Relaxed structures: Fm-3m CaF2(110) on P42/mnm Bi2MgO6(110)

3 cells of CaF2(110) on 1 of Bi2MgO6(110), with [1-1-2] along [1-10]; the film is strained by +3.9% and +2.7% in the plane and −3.0% along its normal. The learned potential PET-MAD placed the film on the substrate, for up to three pairs of terminations. DFT then relaxed up to 6 Å on each side of the interface, with the rest of the substrate held and the rest of the film rigid, and the same atoms of each slab alone.

The interface (28 Bi, 30 Ca, 60 F, 14 Mg and 84 O atoms), relaxed in r2SCAN+rVV10:
216
Lattice="6.825 0 0 0 9.7636 0 0 0 56" pbc="T T F"
O 3.411 0 7.062
O 3.395 3.241 7.167
O 3.41 6.523 7.163
O 1.311 4.885 8.233
O 5.515 4.88 8.24
Bi 3.416 1.639 8.346
O 5.57 1.603 8.328
Mg 3.411 4.882 8.345
Bi 3.414 8.125 8.345
O 1.259 8.166 8.347
O 5.568 8.167 8.341
O 1.261 1.596 8.351
Mg 0 0.001 8.62
Bi 0.006 3.227 8.596
Bi 6.824 6.538 8.594
O 3.42 9.762 9.745
O 3.411 3.244 9.8
O 3.414 6.515 9.799
O 6.821 0 10.598
O 6.822 3.287 10.622
O 6.823 6.475 10.621
O 2.086 1.603 11.9
O 4.739 1.604 11.901
Bi 3.412 3.255 11.895
O 2.055 4.881 11.92
O 4.766 4.881 11.922
Bi 3.41 6.508 11.893
O 2.085 8.159 11.902
O 4.739 8.157 11.904
Mg 3.412 9.762 11.862
Bi 0 1.624 11.964
Mg 6.822 4.881 11.962
Bi 0 8.14 11.964
O 0 3.273 13.226
O 0 6.491 13.226
O 0 0 13.266
O 3.413 0 13.978
O 3.413 3.273 14.018
O 3.413 6.491 14.018
Mg 0 0 15.328
O 1.311 1.609 15.328
Bi 3.413 1.628 15.328
O 5.514 1.609 15.328
Bi 0 3.253 15.328
O 1.35 4.882 15.328
Mg 3.413 4.882 15.328
O 5.475 4.882 15.328
Bi 0 6.51 15.328
Bi 3.413 8.135 15.328
O 1.311 8.155 15.328
O 5.514 8.155 15.328
O 3.413 3.273 16.639
O 3.413 6.491 16.639
O 3.413 0 16.678
O 0 0 17.391
O 0 3.273 17.43
O 0 6.491 17.43
Mg 3.413 0 18.741
Bi 0 1.628 18.741
O 2.102 1.609 18.741
O 4.723 1.609 18.741
Bi 3.413 3.253 18.741
Mg 0 4.882 18.741
O 2.062 4.882 18.741
O 4.763 4.882 18.741
Bi 3.413 6.51 18.741
Bi 0 8.135 18.741
O 2.102 8.155 18.741
O 4.723 8.155 18.741
O 0 0 20.091
O 0 3.273 20.051
O 0 6.491 20.051
O 3.413 0 20.803
O 3.413 3.273 20.843
O 3.413 6.491 20.843
Mg 0 0 22.153
O 1.311 1.609 22.153
Bi 3.413 1.628 22.153
O 5.514 1.609 22.153
Bi 0 3.253 22.153
O 1.35 4.882 22.153
Mg 3.413 4.882 22.153
O 5.475 4.882 22.153
Bi 0 6.51 22.153
Bi 3.413 8.135 22.153
O 1.311 8.155 22.153
O 5.514 8.155 22.153
O 3.413 0 23.503
O 3.413 3.273 23.464
O 3.413 6.491 23.464
O 0 0 24.216
O 0 3.273 24.255
O 0 6.491 24.255
Bi 0.004 1.638 25.542
Bi 6.816 8.124 25.525
O 4.73 8.155 25.528
O 2.096 1.612 25.576
O 4.736 1.602 25.552
Bi 3.427 3.26 25.558
Mg 0.002 4.887 25.602
O 2.064 4.886 25.58
O 4.768 4.897 25.551
Bi 3.411 6.518 25.584
O 2.082 8.152 25.558
Mg 3.411 9.757 25.589
O 6.806 9.743 26.848
O 6.803 3.257 26.913
O 6.802 6.54 26.948
O 3.473 3.252 27.616
O 3.444 6.546 27.669
O 3.431 9.701 27.683
Mg 0.024 9.762 28.757
O 1.298 1.541 28.949
Bi 3.439 1.609 28.984
Bi 0.042 3.207 29.024
Mg 3.397 4.858 28.989
O 5.57 1.573 29.11
O 1.326 4.9 29.05
Bi 6.818 6.518 29.056
Bi 3.431 8.114 29.145
O 5.505 4.845 29.232
O 5.585 8.21 29.231
O 1.277 8.183 29.273
O 3.228 3.189 30.191
O 3.443 6.46 30.271
O 3.489 0.033 30.393
F 0.235 3.04 31.121
F 6.654 6.607 31.256
Ca 6.624 8.845 32.115
Ca 2.302 2.683 32.226
Ca 4.292 5.752 32.236
F 1.532 0.466 32.441
F 2.183 4.944 32.354
F 4.422 3.496 32.51
F 4.623 8.029 32.479
F 5.737 0.287 33.809
F 0.902 8.015 33.845
Ca 3.179 9.076 33.883
F 0.954 3.264 34.044
F 5.686 5.195 34.011
F 3.372 1.642 34.092
Ca 5.579 2.576 34.081
Ca 1.072 5.707 34.082
F 3.196 6.645 34.146
F 2.085 0.043 35.818
F 4.456 8.338 35.789
Ca 6.687 9.058 35.829
F 6.718 1.691 35.929
Ca 2.155 2.499 35.887
F 4.449 3.419 35.866
F 2.176 4.903 35.907
Ca 4.458 5.851 35.883
F 6.708 6.666 35.937
F 5.557 0.119 37.734
F 3.316 1.72 37.735
Ca 5.573 2.546 37.736
F 1.007 3.374 37.734
F 5.591 4.974 37.735
Ca 1.023 5.801 37.736
F 3.282 6.628 37.734
F 1.041 8.229 37.735
Ca 3.298 9.055 37.736
F 2.144 0.119 39.596
F 6.729 1.72 39.597
Ca 2.16 2.546 39.597
F 4.419 3.374 39.596
F 2.179 4.974 39.597
Ca 4.435 5.801 39.597
F 6.694 6.628 39.596
F 4.454 8.229 39.597
Ca 6.71 9.055 39.597
F 5.557 0.119 41.458
F 3.316 1.72 41.459
Ca 5.573 2.546 41.459
F 1.007 3.374 41.458
F 5.591 4.974 41.459
Ca 1.023 5.801 41.459
F 3.282 6.628 41.458
F 1.041 8.229 41.459
Ca 3.298 9.055 41.459
F 2.144 0.119 43.32
F 6.729 1.72 43.321
Ca 2.16 2.546 43.321
F 4.419 3.374 43.32
F 2.179 4.974 43.321
Ca 4.435 5.801 43.321
F 6.694 6.628 43.32
F 4.454 8.229 43.321
Ca 6.71 9.055 43.321
F 5.563 0.116 45.195
F 3.317 1.719 45.194
Ca 5.574 2.546 45.152
F 1.013 3.37 45.195
F 5.591 4.973 45.194
Ca 1.024 5.801 45.152
F 3.288 6.625 45.195
F 1.042 8.228 45.194
Ca 3.299 9.055 45.152
F 2.139 0.127 47.021
F 6.739 1.718 47.019
F 4.414 3.381 47.021
F 2.189 4.972 47.019
F 6.689 6.636 47.021
F 4.464 8.227 47.019
Ca 2.163 2.546 47.138
Ca 4.438 5.8 47.138
Ca 6.713 9.055 47.138
Ca 5.576 2.544 48.735
Ca 1.026 5.798 48.735
Ca 3.301 9.053 48.735
F 5.495 0.17 48.92
F 3.39 1.665 48.92
F 0.945 3.424 48.92
F 5.665 4.92 48.92
F 3.22 6.679 48.92
F 1.115 8.174 48.92

The strained slab of Fm-3m CaF2(110) alone (30 Ca and 60 F atoms), relaxed in r2SCAN+rVV10:
90
Lattice="6.825 0 0 0 9.7636 0 0 0 30.24" pbc="T T F"
F 2.085 0.172 6.745
F 6.803 1.669 6.746
F 4.36 3.426 6.745
F 2.253 4.923 6.746
F 6.635 6.681 6.745
F 4.528 8.178 6.746
Ca 2.168 2.547 6.907
Ca 4.443 5.802 6.907
Ca 6.718 9.056 6.907
Ca 5.58 2.547 8.517
Ca 1.03 5.802 8.517
Ca 3.305 9.057 8.517
F 5.557 0.125 8.625
F 3.329 1.717 8.626
F 1.007 3.379 8.625
F 5.604 4.972 8.626
F 3.282 6.634 8.625
F 1.054 8.226 8.626
F 2.152 0.121 10.456
F 6.731 1.721 10.456
Ca 2.166 2.548 10.493
F 4.427 3.376 10.456
F 2.182 4.976 10.456
Ca 4.441 5.802 10.493
F 6.702 6.63 10.456
F 4.457 8.23 10.456
Ca 6.716 9.057 10.493
F 5.561 0.121 12.326
F 3.32 1.722 12.326
Ca 5.577 2.548 12.327
F 1.011 3.376 12.326
F 5.595 4.976 12.326
Ca 1.027 5.803 12.327
F 3.286 6.63 12.326
F 1.045 8.231 12.326
Ca 3.302 9.057 12.327
F 2.148 0.121 14.187
F 6.733 1.722 14.188
Ca 2.164 2.548 14.189
F 4.423 3.376 14.187
F 2.183 4.976 14.188
Ca 4.439 5.803 14.189
F 6.698 6.63 14.187
F 4.458 8.231 14.188
Ca 6.714 9.057 14.189
F 5.561 0.121 16.049
F 1.011 3.376 16.049
F 3.286 6.63 16.049
F 3.32 1.722 16.05
Ca 5.577 2.548 16.051
F 5.595 4.976 16.05
Ca 1.027 5.803 16.051
F 1.045 8.231 16.05
Ca 3.302 9.057 16.051
F 2.148 0.121 17.911
F 6.733 1.722 17.912
Ca 2.164 2.548 17.912
F 4.423 3.376 17.911
F 2.183 4.976 17.912
Ca 4.439 5.803 17.912
F 6.698 6.63 17.911
F 4.458 8.231 17.912
Ca 6.714 9.057 17.912
Ca 5.578 2.548 19.743
Ca 1.028 5.803 19.743
Ca 3.303 9.057 19.743
F 5.567 0.118 19.786
F 3.32 1.721 19.785
F 1.017 3.372 19.786
F 5.595 4.975 19.785
F 3.292 6.627 19.786
F 1.045 8.23 19.785
F 2.143 0.129 21.612
F 6.743 1.72 21.61
F 4.418 3.383 21.612
F 2.193 4.974 21.61
F 6.693 6.638 21.612
F 4.468 8.229 21.61
Ca 2.167 2.548 21.729
Ca 4.442 5.802 21.729
Ca 6.717 9.057 21.729
Ca 5.58 2.546 23.326
Ca 1.03 5.801 23.326
Ca 3.305 9.055 23.326
F 5.499 0.172 23.511
F 3.394 1.667 23.511
F 0.949 3.426 23.511
F 5.669 4.922 23.511
F 3.224 6.681 23.511
F 1.119 8.176 23.511
